Relaxed structures from a DFT study of Ru(cymene)(chd) adsorbed on Ru(0001) precovered with 3.8 NH per nm²

They can include metastable forms and reference structures, such as a clean host or a free molecule. Learned potentials proposed many of the starting structures, and made any amorphous part.

A slab (C16H28N6Ru101), relaxed in rev-vdW-DF2 with the first 50 atoms held:
151
Lattice="13.5531 0 0 -6.7765 11.7373 0 0 0 27.5" pbc="T T F"
Ru 0 1.565 6
Ru 2.711 1.565 6
Ru 5.421 1.565 6
Ru 8.132 1.565 6
Ru 10.842 1.565 6
Ru -1.355 3.912 6
Ru 1.355 3.912 6
Ru 4.066 3.912 6
Ru 6.777 3.912 6
Ru 9.487 3.912 6
Ru -2.711 6.26 6
Ru 0 6.26 6
Ru 2.711 6.26 6
Ru 5.421 6.26 6
Ru 8.132 6.26 6
Ru -4.066 8.607 6
Ru -1.355 8.607 6
Ru 1.355 8.607 6
Ru 4.066 8.607 6
Ru 6.776 8.607 6
Ru -5.421 10.955 6
Ru -2.711 10.955 6
Ru 0 10.955 6
Ru 2.711 10.955 6
Ru 5.421 10.955 6
Ru 1.355 0.782 8.138
Ru 4.066 0.782 8.138
Ru 6.777 0.782 8.138
Ru 9.487 0.782 8.138
Ru 12.198 0.782 8.138
Ru 0 3.13 8.138
Ru 2.711 3.13 8.138
Ru 5.421 3.13 8.138
Ru 8.132 3.13 8.138
Ru 10.843 3.13 8.138
Ru -1.355 5.477 8.138
Ru 1.355 5.477 8.138
Ru 4.066 5.477 8.138
Ru 6.777 5.477 8.138
Ru 9.487 5.477 8.138
Ru -2.711 7.825 8.138
Ru 0 7.825 8.138
Ru 2.711 7.825 8.138
Ru 5.421 7.825 8.138
Ru 8.132 7.825 8.138
Ru -4.066 10.172 8.138
Ru -1.355 10.172 8.138
Ru 1.355 10.172 8.138
Ru 4.066 10.172 8.138
Ru 6.777 10.172 8.138
Ru 8.131 1.551 10.249
Ru -2.699 6.262 10.234
Ru 5.408 6.264 10.25
Ru 1.355 8.607 10.237
Ru 5.424 1.55 10.283
Ru 0.008 1.55 10.295
Ru 2.709 1.561 10.277
Ru 10.845 1.559 10.255
Ru -1.355 3.929 10.287
Ru 1.372 3.907 10.265
Ru 4.056 3.924 10.285
Ru 6.783 3.917 10.294
Ru 9.49 3.917 10.299
Ru -0.009 6.262 10.278
Ru 2.717 6.263 10.264
Ru 8.138 6.259 10.301
Ru -4.053 8.599 10.292
Ru -1.358 8.596 10.29
Ru 4.077 8.589 10.297
Ru 6.772 8.607 10.256
Ru -5.425 10.954 10.276
Ru -2.717 10.97 10.253
Ru 0.007 10.96 10.255
Ru 2.706 10.973 10.29
Ru 5.433 10.964 10.263
Ru 5.418 3.12 12.31
Ru 0.004 3.19 12.322
Ru 1.359 5.455 12.317
Ru -4.021 10.139 12.32
Ru -1.376 10.182 12.315
Ru 4.069 10.176 12.311
Ru 12.243 0.736 12.399
Ru 1.344 0.761 12.407
Ru 4.098 0.8 12.424
Ru 6.793 0.756 12.364
Ru 10.872 3.13 12.378
Ru 2.718 3.157 12.379
Ru 8.118 3.22 12.425
Ru 6.852 5.414 12.425
Ru 9.422 5.441 12.422
Ru -1.299 5.457 12.404
Ru 4.023 5.482 12.39
Ru 0.018 7.833 12.383
Ru 2.716 7.829 12.385
Ru -2.71 7.896 12.415
Ru 8.147 7.85 12.384
Ru 1.362 10.173 12.375
Ru 6.755 10.227 12.392
Ru 9.483 0.753 12.485
Ru 5.394 7.833 12.487
N 5.417 6.16 13.64
N -2.71 6.263 13.593
N 8.056 1.613 13.652
N 10.928 1.564 13.652
N 1.372 8.621 13.659
N 6.817 8.685 13.657
H -0.129 3.402 14.335
C 4.1 1.907 14.528
H -1.693 10.332 14.482
C 2.527 0.002 14.628
C 3.919 0.451 14.636
H -2.727 6.268 14.619
C 1.391 0.916 14.693
H 10.897 1.589 14.678
H 8.086 1.654 14.678
H 5.096 2.311 14.746
C 2.966 2.84 14.706
H 5.45 6.159 14.666
H 1.393 8.629 14.684
H 6.82 8.664 14.683
H -4.441 10.671 14.794
H 1.482 5.166 14.913
H 0.433 0.475 14.969
C 1.629 2.33 14.991
H 3.219 3.864 14.983
H 5.992 0.017 15.084
C -1.762 11.255 15.114
C 0.473 3.257 15.293
C 0.899 4.662 15.707
H 0.01 5.283 15.89
H -0.83 1.651 16.046
H -1.957 10.891 16.135
C -0.545 2.685 16.283
H -1.456 3.303 16.264
Ru 2.871 1.387 16.451
H 1.508 4.635 16.625
H -0.141 2.701 17.306
H 4.544 3.223 17.766
H -4.448 10.738 17.908
H 5.833 1.089 17.983
C 4.046 2.272 17.996
C -3.949 11.7 18.078
C 2.648 2.348 18.33
H -2.003 10.794 18.321
C 1.977 1.086 18.353
H 2.102 3.288 18.441
H 0.894 1.013 18.477
C 4.941 1.216 18.62
C -2.59 11.617 18.757
H 5.314 1.565 19.601
H -2.73 11.354 19.822

A slab (C16H28N6Ru101), relaxed in rev-vdW-DF2 with the first 50 atoms held:
151
Lattice="13.5531 0 0 -6.7765 11.7373 0 0 0 27.5" pbc="T T F"
Ru 0 1.565 6
Ru 2.711 1.565 6
Ru 5.421 1.565 6
Ru 8.132 1.565 6
Ru 10.842 1.565 6
Ru -1.355 3.912 6
Ru 1.355 3.912 6
Ru 4.066 3.912 6
Ru 6.777 3.912 6
Ru 9.487 3.912 6
Ru -2.711 6.26 6
Ru 0 6.26 6
Ru 2.711 6.26 6
Ru 5.421 6.26 6
Ru 8.132 6.26 6
Ru -4.066 8.607 6
Ru -1.355 8.607 6
Ru 1.355 8.607 6
Ru 4.066 8.607 6
Ru 6.776 8.607 6
Ru -5.421 10.955 6
Ru -2.711 10.955 6
Ru 0 10.955 6
Ru 2.711 10.955 6
Ru 5.421 10.955 6
Ru 1.355 0.782 8.138
Ru 4.066 0.782 8.138
Ru 6.777 0.782 8.138
Ru 9.487 0.782 8.138
Ru 12.198 0.782 8.138
Ru 0 3.13 8.138
Ru 2.711 3.13 8.138
Ru 5.421 3.13 8.138
Ru 8.132 3.13 8.138
Ru 10.843 3.13 8.138
Ru -1.355 5.477 8.138
Ru 1.355 5.477 8.138
Ru 4.066 5.477 8.138
Ru 6.777 5.477 8.138
Ru 9.487 5.477 8.138
Ru -2.711 7.825 8.138
Ru 0 7.825 8.138
Ru 2.711 7.825 8.138
Ru 5.421 7.825 8.138
Ru 8.132 7.825 8.138
Ru -4.066 10.172 8.138
Ru -1.355 10.172 8.138
Ru 1.355 10.172 8.138
Ru 4.066 10.172 8.138
Ru 6.777 10.172 8.138
Ru 2.712 1.564 10.245
Ru -0.001 6.261 10.246
Ru -0.002 10.953 10.227
Ru 5.422 10.957 10.23
Ru -0.001 1.542 10.293
Ru 5.426 1.544 10.293
Ru 8.119 1.553 10.281
Ru 10.861 1.56 10.283
Ru -1.361 3.926 10.271
Ru 1.367 3.921 10.293
Ru 4.058 3.917 10.282
Ru 6.786 3.936 10.283
Ru 9.494 3.918 10.27
Ru -2.71 6.244 10.3
Ru 2.712 6.242 10.296
Ru 8.13 6.245 10.251
Ru 5.432 6.251 10.261
Ru -4.073 8.601 10.263
Ru -1.335 8.62 10.292
Ru 1.343 8.62 10.287
Ru 4.077 8.625 10.282
Ru 6.78 8.61 10.298
Ru 2.711 10.949 10.302
Ru -5.434 10.952 10.277
Ru -2.693 10.96 10.282
Ru 9.491 0.832 12.325
Ru -0.05 3.093 12.326
Ru 5.486 3.113 12.33
Ru 8.123 3.076 12.336
Ru 10.852 3.131 12.348
Ru -2.699 7.884 12.338
Ru 2.715 7.889 12.33
Ru -4.062 10.117 12.33
Ru 1.354 0.777 12.389
Ru 4.067 0.788 12.387
Ru 6.772 0.881 12.426
Ru 12.206 0.868 12.425
Ru 2.71 3.213 12.415
Ru -1.425 5.428 12.415
Ru 1.426 5.434 12.424
Ru 3.994 5.437 12.421
Ru 9.56 5.437 12.412
Ru 0.004 7.822 12.385
Ru 5.394 7.831 12.382
Ru 8.158 7.923 12.41
Ru -1.422 10.149 12.407
Ru 1.429 10.124 12.422
Ru 3.992 10.121 12.422
Ru 6.84 10.143 12.412
Ru 6.774 5.446 12.48
N 2.703 1.612 13.619
N -0.003 6.215 13.595
N 5.331 6.268 13.648
N 8.226 6.301 13.606
N 0.009 10.966 13.57
N 5.407 10.961 13.578
H 2.699 1.626 14.647
H -0.024 6.232 14.623
H 8.247 6.348 14.632
H -0.018 10.94 14.598
H 5.399 10.964 14.604
H 5.309 6.296 14.674
H -2.892 8.033 14.743
H 4.67 0.216 15.134
H -0.458 8.7 15.066
H -4.292 10.794 15.129
H 7.682 9.144 15.288
C -2.424 7.851 15.733
H -2.365 5.697 15.926
C -1.071 8.315 15.889
C -3.781 10.952 16.087
H -6.602 11.566 16.082
C -2.527 11.613 16.087
H 6.81 0.68 16.297
H 9.629 6.408 16.324
C 7.507 8.823 16.328
C -2.837 6.565 16.427
H 6.464 8.472 16.391
H 8.181 7.979 16.539
Ru -2.336 9.582 17.041
H 5.729 10.774 17.122
C 6.773 11.123 17.076
C -0.624 8.318 17.248
C 5.003 0.011 17.287
C 6.339 0.7 17.291
C 7.749 9.959 17.325
C -4.387 10.492 17.303
H 0.348 8.729 17.532
H 6.226 1.761 17.569
H 0.123 0.184 17.821
C -2.446 6.636 17.914
H 7.026 0.237 18.014
H -1.883 5.732 18.217
C -1.621 7.882 18.187
H 7.566 9.568 18.342
H -3.348 6.663 18.547
C -3.645 10.661 18.498
C -2.351 11.257 18.495
H -1.398 8.062 19.245
H -4.054 10.276 19.435
H -1.783 11.317 19.425

A slab (C16H28N6Ru101), relaxed in rev-vdW-DF2 with the first 50 atoms held:
151
Lattice="13.5531 0 0 -6.7765 11.7373 0 0 0 27.5" pbc="T T F"
Ru 0 1.565 6
Ru 2.711 1.565 6
Ru 5.421 1.565 6
Ru 8.132 1.565 6
Ru 10.842 1.565 6
Ru -1.355 3.912 6
Ru 1.355 3.912 6
Ru 4.066 3.912 6
Ru 6.777 3.912 6
Ru 9.487 3.912 6
Ru -2.711 6.26 6
Ru 0 6.26 6
Ru 2.711 6.26 6
Ru 5.421 6.26 6
Ru 8.132 6.26 6
Ru -4.066 8.607 6
Ru -1.355 8.607 6
Ru 1.355 8.607 6
Ru 4.066 8.607 6
Ru 6.776 8.607 6
Ru -5.421 10.955 6
Ru -2.711 10.955 6
Ru 0 10.955 6
Ru 2.711 10.955 6
Ru 5.421 10.955 6
Ru 1.355 0.782 8.138
Ru 4.066 0.782 8.138
Ru 6.777 0.782 8.138
Ru 9.487 0.782 8.138
Ru 12.198 0.782 8.138
Ru 0 3.13 8.138
Ru 2.711 3.13 8.138
Ru 5.421 3.13 8.138
Ru 8.132 3.13 8.138
Ru 10.843 3.13 8.138
Ru -1.355 5.477 8.138
Ru 1.355 5.477 8.138
Ru 4.066 5.477 8.138
Ru 6.777 5.477 8.138
Ru 9.487 5.477 8.138
Ru -2.711 7.825 8.138
Ru 0 7.825 8.138
Ru 2.711 7.825 8.138
Ru 5.421 7.825 8.138
Ru 8.132 7.825 8.138
Ru -4.066 10.172 8.138
Ru -1.355 10.172 8.138
Ru 1.355 10.172 8.138
Ru 4.066 10.172 8.138
Ru 6.777 10.172 8.138
Ru 10.84 1.568 10.241
Ru 4.076 3.904 10.247
Ru 6.775 3.898 10.246
Ru 4.072 8.606 10.238
Ru -0.004 1.561 10.288
Ru 2.716 1.563 10.276
Ru 5.404 1.577 10.313
Ru 8.143 1.564 10.268
Ru -1.363 3.914 10.264
Ru 1.36 3.916 10.288
Ru 9.501 3.899 10.298
Ru -2.685 6.258 10.296
Ru -0.005 6.266 10.25
Ru 2.716 6.269 10.271
Ru 5.428 6.26 10.291
Ru 8.13 6.262 10.268
Ru -4.067 8.616 10.275
Ru -1.354 8.61 10.272
Ru 1.357 8.605 10.271
Ru 6.778 8.595 10.264
Ru -0.006 10.945 10.262
Ru 5.417 10.948 10.292
Ru -5.399 10.958 10.268
Ru -2.709 10.953 10.27
Ru 2.725 10.959 10.282
Ru 1.301 0.824 12.332
Ru 6.829 0.759 12.32
Ru 9.514 5.504 12.33
Ru -2.755 7.799 12.333
Ru 8.111 7.765 12.322
Ru 1.336 10.179 12.314
Ru 6.807 10.194 12.321
Ru 9.452 0.749 12.39
Ru 12.257 0.697 12.416
Ru 4.071 0.771 12.401
Ru 0.084 3.088 12.415
Ru 2.652 3.122 12.4
Ru 8.144 3.133 12.368
Ru 1.388 5.516 12.377
Ru 4.028 5.473 12.371
Ru 6.817 5.562 12.414
Ru 2.726 7.813 12.387
Ru 5.483 7.778 12.409
Ru 0.035 7.872 12.385
Ru -4.056 10.143 12.402
Ru -1.32 10.155 12.372
Ru 4.071 10.181 12.395
Ru 5.432 3.13 12.475
Ru 10.816 3.123 12.493
Ru -1.373 5.5 12.495
N 10.834 1.443 13.637
N 6.864 3.967 13.647
N 4.104 8.592 13.627
N -1.3 3.879 13.656
N 3.979 3.923 13.658
N 0.063 6.346 13.656
H 7.092 0.774 14.303
C -3.006 9.519 14.513
H 7.165 10.274 14.528
C 2.829 0.059 14.626
C -4.204 10.359 14.636
C 4.171 0.632 14.687
H 10.86 1.413 14.662
H -1.251 3.845 14.681
H 3.961 4.009 14.682
H 6.877 4.039 14.671
H 0.106 6.324 14.681
H -3.121 8.442 14.707
H 4.1 8.578 14.653
C -1.648 10.074 14.679
H 1.979 0.733 14.792
H 1.092 10.265 14.907
H 4.233 1.681 14.973
H 7.962 8.727 14.964
H -0.867 9.366 14.955
C -1.469 11.492 14.983
C -5.542 9.818 15.1
C 6.676 0.331 15.269
C 0.927 11.025 15.695
H 1.899 11.51 15.874
H 5.914 2.271 15.967
C 6.671 1.52 16.232
H 7.656 2.01 16.203
H -5.738 10.056 16.158
Ru -2.878 10.841 16.442
H 0.612 10.512 16.617
H 6.481 1.185 17.262
H -2.174 8.446 17.735
H 2.165 0.804 17.919
H -4.661 8.455 17.979
C -2.722 9.366 17.977
C -4.053 11.612 18.08
C 4.128 0.009 18.348
H -5.84 10.424 18.314
C -1.923 10.516 18.311
H -0.836 10.489 18.414
H 4.632 0.969 18.48
C -4.085 9.152 18.609
C -4.832 10.492 18.753
H -3.973 8.652 19.59
H -4.986 10.744 19.819

A slab (C16H28N6Ru101), relaxed in rev-vdW-DF2 with the first 50 atoms held:
151
Lattice="13.5531 0 0 -6.7765 11.7373 0 0 0 27.5" pbc="T T F"
Ru 0 1.565 6
Ru 2.711 1.565 6
Ru 5.421 1.565 6
Ru 8.132 1.565 6
Ru 10.842 1.565 6
Ru -1.355 3.912 6
Ru 1.355 3.912 6
Ru 4.066 3.912 6
Ru 6.777 3.912 6
Ru 9.487 3.912 6
Ru -2.711 6.26 6
Ru 0 6.26 6
Ru 2.711 6.26 6
Ru 5.421 6.26 6
Ru 8.132 6.26 6
Ru -4.066 8.607 6
Ru -1.355 8.607 6
Ru 1.355 8.607 6
Ru 4.066 8.607 6
Ru 6.776 8.607 6
Ru -5.421 10.955 6
Ru -2.711 10.955 6
Ru 0 10.955 6
Ru 2.711 10.955 6
Ru 5.421 10.955 6
Ru 1.355 0.782 8.138
Ru 4.066 0.782 8.138
Ru 6.777 0.782 8.138
Ru 9.487 0.782 8.138
Ru 12.198 0.782 8.138
Ru 0 3.13 8.138
Ru 2.711 3.13 8.138
Ru 5.421 3.13 8.138
Ru 8.132 3.13 8.138
Ru 10.843 3.13 8.138
Ru -1.355 5.477 8.138
Ru 1.355 5.477 8.138
Ru 4.066 5.477 8.138
Ru 6.777 5.477 8.138
Ru 9.487 5.477 8.138
Ru -2.711 7.825 8.138
Ru 0 7.825 8.138
Ru 2.711 7.825 8.138
Ru 5.421 7.825 8.138
Ru 8.132 7.825 8.138
Ru -4.066 10.172 8.138
Ru -1.355 10.172 8.138
Ru 1.355 10.172 8.138
Ru 4.066 10.172 8.138
Ru 6.777 10.172 8.138
Ru -2.712 6.252 10.24
Ru 0.014 1.552 10.289
Ru 2.711 1.56 10.274
Ru 5.416 1.562 10.271
Ru 8.141 1.551 10.28
Ru 10.846 1.558 10.255
Ru -1.359 3.918 10.273
Ru 1.374 3.909 10.263
Ru 4.066 3.909 10.272
Ru 6.776 3.932 10.291
Ru 9.487 3.93 10.28
Ru 5.418 6.246 10.253
Ru -0.007 6.259 10.278
Ru 2.718 6.253 10.27
Ru 8.134 6.255 10.266
Ru -4.059 8.603 10.29
Ru -1.358 8.608 10.275
Ru 1.354 8.619 10.251
Ru 4.062 8.603 10.294
Ru 6.77 8.601 10.283
Ru -5.414 10.957 10.271
Ru -2.721 10.968 10.265
Ru 0.017 10.958 10.276
Ru 2.705 10.962 10.259
Ru 5.421 10.969 10.274
Ru 6.806 0.81 12.322
Ru 5.486 3.104 12.33
Ru 8.104 3.122 12.333
Ru 0.001 3.187 12.316
Ru 1.359 5.455 12.316
Ru -4.068 10.105 12.337
Ru 6.746 10.143 12.334
Ru -1.377 10.176 12.32
Ru 1.34 0.763 12.401
Ru 4.094 0.797 12.394
Ru 12.245 0.784 12.395
Ru 10.845 3.144 12.364
Ru 2.721 3.159 12.373
Ru -1.305 5.459 12.387
Ru 4.012 5.477 12.389
Ru -0.005 7.82 12.373
Ru 2.706 7.787 12.386
Ru -2.666 7.904 12.413
Ru 5.389 7.918 12.415
Ru 8.133 7.914 12.414
Ru 4.147 10.136 12.416
Ru 9.47 0.824 12.491
Ru 9.516 5.45 12.493
Ru 6.777 5.451 12.481
Ru 1.329 10.174 12.483
N -2.595 6.305 13.639
N 5.326 6.3 13.626
N 2.757 10.938 13.649
N 10.915 1.634 13.661
N 8.14 6.32 13.652
N 1.328 8.522 13.663
H -0.176 3.363 14.326
C 4.086 2.005 14.516
H -1.637 10.442 14.518
C 2.59 0.044 14.614
C 3.962 0.547 14.629
H 5.324 6.364 14.65
C 1.419 0.915 14.692
H 10.894 1.627 14.686
H 5.074 2.446 14.709
C 2.924 2.897 14.682
H -2.587 6.346 14.665
H 8.14 6.384 14.677
H 1.352 8.502 14.689
H 2.806 10.907 14.674
H -4.339 10.707 14.783
H 1.382 5.171 14.91
H 6.071 0.175 14.953
H 0.482 0.437 14.979
C 1.608 2.338 14.987
H 3.142 3.928 14.961
C -1.672 11.403 15.091
C 0.427 3.234 15.284
C 0.816 4.648 15.703
H -0.091 5.244 15.889
H -0.831 1.592 16.04
H -1.776 11.114 16.149
H -1.506 3.227 16.248
C -0.578 2.636 16.273
Ru 2.885 1.445 16.442
H 1.426 4.636 16.62
H -0.178 2.67 17.297
H 4.564 3.284 17.744
H -4.44 10.808 17.905
H 5.852 1.157 17.982
C 4.064 2.336 17.98
C 2.839 0.03 18.072
C 1.993 1.157 18.347
C 2.666 2.418 18.316
H -1.992 10.861 18.298
H 2.123 3.359 18.425
H 0.911 1.087 18.476
C 4.955 1.282 18.611
C -2.576 11.682 18.744
H 5.319 1.632 19.596
H -2.709 11.411 19.808

A slab (C16H28N6Ru101), relaxed in rev-vdW-DF2 with the first 50 atoms held:
151
Lattice="13.5531 0 0 -6.7765 11.7373 0 0 0 27.5" pbc="T T F"
Ru 0 1.565 6
Ru 2.711 1.565 6
Ru 5.421 1.565 6
Ru 8.132 1.565 6
Ru 10.842 1.565 6
Ru -1.355 3.912 6
Ru 1.355 3.912 6
Ru 4.066 3.912 6
Ru 6.777 3.912 6
Ru 9.487 3.912 6
Ru -2.711 6.26 6
Ru 0 6.26 6
Ru 2.711 6.26 6
Ru 5.421 6.26 6
Ru 8.132 6.26 6
Ru -4.066 8.607 6
Ru -1.355 8.607 6
Ru 1.355 8.607 6
Ru 4.066 8.607 6
Ru 6.776 8.607 6
Ru -5.421 10.955 6
Ru -2.711 10.955 6
Ru 0 10.955 6
Ru 2.711 10.955 6
Ru 5.421 10.955 6
Ru 1.355 0.782 8.138
Ru 4.066 0.782 8.138
Ru 6.777 0.782 8.138
Ru 9.487 0.782 8.138
Ru 12.198 0.782 8.138
Ru 0 3.13 8.138
Ru 2.711 3.13 8.138
Ru 5.421 3.13 8.138
Ru 8.132 3.13 8.138
Ru 10.843 3.13 8.138
Ru -1.355 5.477 8.138
Ru 1.355 5.477 8.138
Ru 4.066 5.477 8.138
Ru 6.777 5.477 8.138
Ru 9.487 5.477 8.138
Ru -2.711 7.825 8.138
Ru 0 7.825 8.138
Ru 2.711 7.825 8.138
Ru 5.421 7.825 8.138
Ru 8.132 7.825 8.138
Ru -4.066 10.172 8.138
Ru -1.355 10.172 8.138
Ru 1.355 10.172 8.138
Ru 4.066 10.172 8.138
Ru 6.777 10.172 8.138
Ru 2.712 1.562 10.247
Ru -0.001 6.262 10.244
Ru -0.002 10.954 10.226
Ru 5.423 10.957 10.231
Ru -0.001 1.541 10.294
Ru 5.425 1.543 10.294
Ru 8.12 1.554 10.28
Ru 10.862 1.56 10.283
Ru -1.36 3.926 10.27
Ru 1.367 3.919 10.291
Ru 4.058 3.915 10.278
Ru 6.786 3.936 10.283
Ru 9.494 3.918 10.269
Ru -2.71 6.244 10.299
Ru 2.711 6.242 10.291
Ru 8.129 6.245 10.252
Ru 5.432 6.251 10.261
Ru -4.074 8.6 10.265
Ru -1.336 8.622 10.292
Ru 1.343 8.62 10.284
Ru 4.078 8.625 10.279
Ru 6.78 8.61 10.301
Ru 2.712 10.95 10.3
Ru -5.435 10.952 10.281
Ru -2.692 10.96 10.288
Ru 9.492 0.832 12.324
Ru -0.049 3.093 12.327
Ru 5.485 3.114 12.329
Ru 8.124 3.077 12.336
Ru 10.854 3.134 12.348
Ru -2.699 7.884 12.33
Ru 2.716 7.89 12.325
Ru -4.062 10.114 12.335
Ru 1.355 0.777 12.393
Ru 4.072 0.785 12.393
Ru 6.773 0.884 12.424
Ru 12.207 0.87 12.426
Ru 2.711 3.212 12.412
Ru -1.425 5.429 12.414
Ru 1.42 5.436 12.414
Ru 3.998 5.437 12.412
Ru 9.558 5.437 12.411
Ru 0.003 7.836 12.386
Ru 5.391 7.829 12.385
Ru 8.16 7.923 12.418
Ru -1.424 10.143 12.42
Ru 1.429 10.126 12.417
Ru 3.996 10.123 12.419
Ru 6.842 10.141 12.419
Ru 6.771 5.447 12.485
N 2.711 1.607 13.623
N -0.005 6.233 13.58
N 8.227 6.299 13.611
N 0.009 10.973 13.567
N 5.409 10.963 13.58
N 5.322 6.266 13.653
H 2.714 1.609 14.649
H -0.01 6.269 14.623
H 8.254 6.345 14.637
H 0.007 10.977 14.594
H 5.41 10.963 14.606
H 5.284 6.289 14.68
H -2.154 7.247 14.856
H 2.387 7.449 15.044
H 1.91 5.011 15.056
H 2.262 9.684 15.268
H -1.104 9.065 15.822
H -1.501 5.09 15.895
H 4.623 8.878 15.88
C 2.073 5.522 16.012
C 2.345 6.92 16.002
C -2.203 7.202 15.961
H -3.274 7.055 16.203
H 1.112 3.033 16.292
C 2.107 9.957 16.325
H 2.402 11.013 16.433
C -1.41 6.01 16.486
C -1.677 8.501 16.58
H 1.036 9.862 16.55
H -2.51 9.161 16.89
C 4.439 9.204 16.918
H 4.766 10.252 17.013
H 2.661 2.729 17.122
C 1.716 3.297 17.174
C 1.992 4.773 17.211
C 2.556 7.611 17.229
Ru 0.571 6.538 17.32
C 2.942 9.077 17.258
H 5.061 8.591 17.586
C -0.776 8.185 17.76
C -1.347 5.849 17.914
H 1.178 2.965 18.074
H -0.336 9.06 18.254
H 2.793 9.429 18.294
H -1.459 4.894 18.433
C 2.149 5.483 18.438
C 2.475 6.87 18.441
C -1.04 7.058 18.614
H 2.042 4.952 19.387
H 2.597 7.393 19.392
H -0.89 7.075 19.696
